Relaxed surfaces of NbTlSe3 (P21/c)

Miller indices refer to the conventional cell with roughly a = 3.6 Å, b = 14.8 Å, c = 9.6 Å, beta = 90.5°. A slab's termination, or an adsorbate's site, needn't be the most stable one. Unless it was free, the lattice is the bulk crystal's, which may come from another functional.

A (010) slab (4 Nb, 12 Se and 4 Tl atoms), relaxed in r2SCAN+rVV10:
20
Lattice="3.6283 0 0 0.0587 9.56 0 0 0 28.6928" pbc="T T F"
Se 0.998 7.268 7.336
Tl 2.712 0.038 8.303
Se 2.789 4.495 9.126
Nb 1.09 6.322 9.494
Se 0.917 1.741 10.647
Se 2.778 7.811 10.655
Nb 2.58 3.272 11.71
Se 0.91 5.094 12.138
Tl 0.972 9.394 13.214
Se 2.691 2.364 13.913
Se 2.72 7.144 14.78
Tl 0.943 4.614 15.479
Se 0.881 0.314 16.554
Nb 2.609 8.052 16.983
Se 2.748 3.031 18.038
Se 0.947 6.521 18.046
Nb 1.06 1.542 19.199
Se 2.818 9.275 19.566
Tl 2.741 4.818 20.39
Se 0.969 2.488 21.356

A (010) slab (4 Nb, 12 Se and 4 Tl atoms), relaxed in r2SCAN+rVV10:
20
Lattice="3.6283 0 0 0.0587 9.56 0 0 0 29.5769" pbc="T T F"
Se 0.895 1.845 7.394
Nb 2.713 3.223 8.615
Se 0.896 5.022 8.77
Tl 0.96 9.427 9.872
Se 2.711 2.256 10.769
Se 2.715 7.16 11.493
Tl 0.927 4.644 12.185
Se 0.871 0.286 13.306
Nb 2.6 8.009 13.715
Se 2.748 3.072 14.795
Se 0.939 6.488 14.782
Nb 1.087 1.551 15.862
Se 2.816 9.274 16.271
Tl 2.76 4.916 17.392
Se 0.972 2.4 18.084
Se 0.976 7.304 18.807
Tl 2.727 0.133 19.705
Se 2.791 4.538 20.807
Nb 0.974 6.337 20.962
Se 2.792 7.715 22.183

A (011) slab (8 Nb, 24 Se and 8 Tl atoms), relaxed in r2SCAN+rVV10:
40
Lattice="3.6283 0 0 0.0587 17.5912 0 0 0 33.9335" pbc="T T F"
Tl 0.928 16.9 7.837
Se 2.641 1.297 9.093
Se 0.895 7.165 10.333
Tl 0.914 4.099 10.367
Se 0.927 15.761 10.521
Nb 2.539 17.551 11.115
Se 2.784 9.864 11.865
Nb 2.491 7.115 12.206
Se 0.86 1.386 12.338
Se 2.679 4.729 12.681
Se 1.005 12.866 13.178
Nb 1.069 10.561 13.607
Se 2.815 16.197 13.555
Se 0.885 7.67 14.007
Nb 1.085 17.54 14.87
Tl 0.933 4.606 15.406
Se 2.751 1.68 15.508
Se 2.776 10.422 15.472
Tl 2.787 13.475 15.684
Se 1.03 16.172 16.784
Se 2.715 6.615 17.149
Tl 0.958 9.312 18.249
Se 0.936 3.516 18.425
Tl 2.754 0.589 18.528
Se 0.969 12.365 18.462
Nb 2.661 5.247 19.063
Se 2.861 15.116 19.926
Nb 2.676 12.226 20.326
Se 0.931 6.59 20.378
Se 2.74 9.921 20.755
Se 1.008 0.466 21.253
Se 2.827 3.809 21.595
Nb 1.255 15.672 21.728
Se 0.961 12.923 22.068
Nb 1.207 5.236 22.818
Se 2.819 7.025 23.412
Tl 2.773 1.097 23.567
Se 2.851 15.622 23.601
Se 1.046 3.899 24.841
Tl 2.817 5.887 26.096

A (021) slab (8 Nb, 24 Se and 8 Tl atoms), relaxed in r2SCAN+rVV10 with the first 18 atoms held:
40
Lattice="3.6283 0 0 0.1174 24.1585 0 0 0 24.8773" pbc="T T F"
Se 2.689 4.354 10.597
Tl 2.781 13.791 10.578
Se 0.999 21.728 10.581
Nb 2.681 23.585 10.643
Se 1.027 16.544 10.683
Se 0.905 7.596 10.873
Se 0.875 1.135 11.419
Se 2.776 10.708 11.399
Tl 2.811 19.007 11.644
Tl 0.935 5.151 13.234
Se 0.97 13.45 13.478
Se 2.871 23.023 13.458
Se 2.841 16.562 14.004
Nb 1.065 0.574 14.234
Se 2.719 7.615 14.195
Se 2.747 2.431 14.297
Tl 0.964 10.367 14.3
Se 1.056 19.805 14.28
Se 2.826 15.654 7.433
Se 0.912 5.935 7.581
Tl 1.017 21.719 7.634
Se 2.787 8.991 8.192
Se 2.665 0.04 8.348
Se 2.823 19.006 8.344
Se 0.993 12.273 8.431
Nb 1.015 17.12 8.413
Tl 0.915 3.061 8.583
Nb 2.515 6.473 9.374
Nb 1.044 10.246 9.593
Nb 2.702 13.913 15.285
Nb 1.231 17.686 15.503
Tl 2.83 21.097 16.294
Se 2.753 11.885 16.446
Se 0.922 5.153 16.534
Nb 2.731 7.038 16.464
Se 1.081 24.118 16.529
Se 0.958 15.168 16.685
Tl 2.728 2.44 17.243
Se 2.834 18.223 17.296
Se 0.92 8.504 17.445

A (10-1) slab (16 Nb, 48 Se and 16 Tl atoms), relaxed in r2SCAN+rVV10 with the first 36 atoms held:
80
Lattice="10.2464 0 0 0 14.7667 0 0 0 29.9774" pbc="T T F"
Nb 5.251 8.454 12.014
Se 5.148 14.752 12.219
Se 4.438 10.648 12.431
Se 9.725 4.119 12.468
Se 9.015 0.015 12.681
Nb 8.912 6.313 12.885
Tl 2.488 4.864 13.219
Se 7.653 8.884 13.167
Se 2.04 1.501 13.425
Tl 7.205 12.247 13.373
Nb 0.781 13.696 13.707
Se 0.678 7.398 13.911
Se 10.214 11.502 14.124
Se 5.255 3.265 14.161
Se 4.544 7.368 14.373
Nb 4.442 1.07 14.578
Tl 8.264 2.519 14.912
Se 3.183 13.266 14.86
Se 7.816 5.882 15.117
Tl 2.734 9.903 15.066
Nb 6.557 8.454 15.4
Se 6.454 14.752 15.604
Se 5.744 10.648 15.817
Se 0.784 4.119 15.853
Se 0.074 0.015 16.066
Nb 10.218 6.313 16.27
Tl 3.794 4.864 16.604
Se 8.959 8.884 16.553
Se 3.345 1.501 16.81
Tl 8.51 12.247 16.758
Nb 2.086 13.696 17.092
Se 1.984 7.398 17.297
Se 6.56 3.265 17.546
Se 1.273 11.502 17.509
Se 5.85 7.368 17.759
Nb 5.748 1.07 17.963
Se 1.645 2.214 6.622
Tl 4.573 2.7 7.667
Se 0.372 13.25 7.942
Nb 1.603 0.523 8.256
Se 7.561 5.048 8.28
Se 3.895 0.003 8.875
Tl 0.324 4.583 9.187
Se 7.574 0.078 9.396
Se 6.222 8.85 9.576
Tl 5.973 12.244 9.838
Nb 7.458 6.786 9.874
Se 0.621 1.518 10.215
Nb 9.504 13.778 10.303
Se 9.718 7.336 10.53
Se 3.805 3.281 10.635
Se 8.83 11.514 10.613
Se 3.254 7.361 11.228
Nb 3.158 1.052 11.272
Tl 6.854 2.538 11.271
Se 1.854 13.281 11.483
Tl 1.445 9.941 11.579
Se 6.461 5.835 11.844
Se 4.537 13.219 18.134
Tl 9.553 2.557 18.398
Se 9.145 5.897 18.494
Nb 7.841 8.435 18.705
Tl 4.144 9.922 18.706
Se 7.745 14.744 18.75
Se 7.193 10.664 19.343
Se 2.169 4.13 19.364
Se 1.281 14.72 19.447
Nb 1.495 6.395 19.674
Se 0.131 8.901 19.763
Tl 5.026 4.861 20.14
Nb 3.54 14.169 20.104
Se 4.776 1.467 20.401
Se 3.425 7.461 20.581
Tl 0.428 11.966 20.791
Se 7.103 7.387 21.102
Nb 9.396 7.907 21.721
Se 3.437 12.432 21.698
Se 0.38 5.866 22.035
Tl 6.425 10.083 22.31
Se 9.354 9.598 23.355

A (001) slab (8 Nb, 24 Se and 8 Tl atoms), relaxed in r2SCAN+rVV10:
40
Lattice="3.6283 0 0 0 14.7667 0 0 0 39.1149" pbc="T T F"
Tl 0.884 2.405 7.768
Se 0.876 14.705 9.334
Se 2.655 3.315 9.918
Nb 2.473 1.063 10.856
Se 2.759 13.328 12.053
Tl 0.908 4.912 12.432
Se 0.86 1.559 12.657
Nb 1.007 13.636 13.902
Se 0.893 7.486 14.128
Se 2.669 4.155 14.741
Se 0.969 11.459 14.744
Se 2.751 14.746 15.395
Nb 2.51 6.392 15.637
Se 2.785 8.88 16.921
Tl 0.931 2.472 16.966
Tl 2.757 12.229 17.251
Se 0.891 5.885 17.462
Nb 1.099 8.44 18.753
Se 0.937 14.727 18.863
Se 2.709 3.257 19.481
Se 1.007 10.64 19.634
Se 2.78 7.343 20.251
Nb 2.617 1.057 20.362
Se 2.826 13.268 21.653
Tl 0.959 4.846 21.864
Tl 2.785 9.855 22.149
Se 0.931 1.497 22.194
Nb 1.207 13.776 23.478
Se 0.966 7.362 23.72
Se 2.747 4.076 24.371
Se 1.047 11.538 24.374
Se 2.823 0.103 24.987
Nb 2.709 6.253 25.212
Se 2.856 8.942 26.458
Tl 2.808 12.296 26.683
Se 0.957 5.944 27.061
Nb 1.244 8.447 28.259
Se 1.061 10.698 29.197
Se 2.84 7.322 29.781
Tl 2.832 9.789 31.346

A (100) slab (12 Nb, 36 Se and 12 Tl atoms), relaxed in r2SCAN+rVV10 with the first 20 atoms held:
60
Lattice="9.5602 0 0 0 14.7667 0 0 0 23.9178" pbc="T T F"
Se 6.506 0.015 11.045
Se 1.726 7.368 11.045
Se 5.061 8.884 11.018
Se 0.28 13.266 11.018
Se 2.466 3.265 11.098
Se 7.246 4.119 11.098
Tl 9.348 9.903 11.052
Tl 4.568 12.247 11.052
Nb 1.558 1.07 11.2
Nb 6.338 6.313 11.2
Nb 3.245 8.454 12.718
Nb 8.025 13.696 12.718
Se 2.336 10.648 12.82
Se 7.117 11.502 12.82
Se 9.302 1.501 12.9
Tl 5.014 2.519 12.866
Tl 0.234 4.864 12.866
Se 4.522 5.882 12.9
Se 7.856 7.398 12.873
Se 3.076 14.752 12.873
Se 2.019 2.195 6.363
Se 6.799 5.188 6.363
Se 4.932 8.819 7.097
Se 0.152 13.331 7.097
Tl 0.039 9.991 7.293
Tl 4.819 12.159 7.293
Se 6.319 0.065 7.502
Se 1.539 7.318 7.502
Nb 1.268 0.561 7.862
Nb 6.048 6.822 7.862
Tl 4.527 2.646 8.308
Tl 9.307 4.737 8.308
Nb 3.081 8.315 9.001
Se 2.411 10.637 9.002
Se 7.192 11.513 9.002
Nb 7.861 13.835 9.001
Se 9.182 1.552 9.325
Se 4.402 5.832 9.325
Se 7.916 7.386 9.306
Se 3.136 14.764 9.306
Se 6.447 0.003 14.612
Se 1.666 7.381 14.612
Se 5.181 8.935 14.593
Se 0.401 13.215 14.593
Nb 1.722 0.932 14.917
Se 2.391 3.254 14.916
Se 7.171 4.129 14.916
Nb 6.502 6.452 14.917
Tl 0.275 10.03 15.61
Tl 5.056 12.12 15.61
Nb 3.534 7.944 16.056
Nb 8.315 14.206 16.056
Se 8.043 7.449 16.415
Se 3.263 14.701 16.415
Tl 4.764 2.607 16.624
Tl 9.544 4.776 16.624
Se 9.431 1.436 16.821
Se 4.651 5.947 16.821
Se 2.784 9.578 17.554
Se 7.564 12.572 17.554
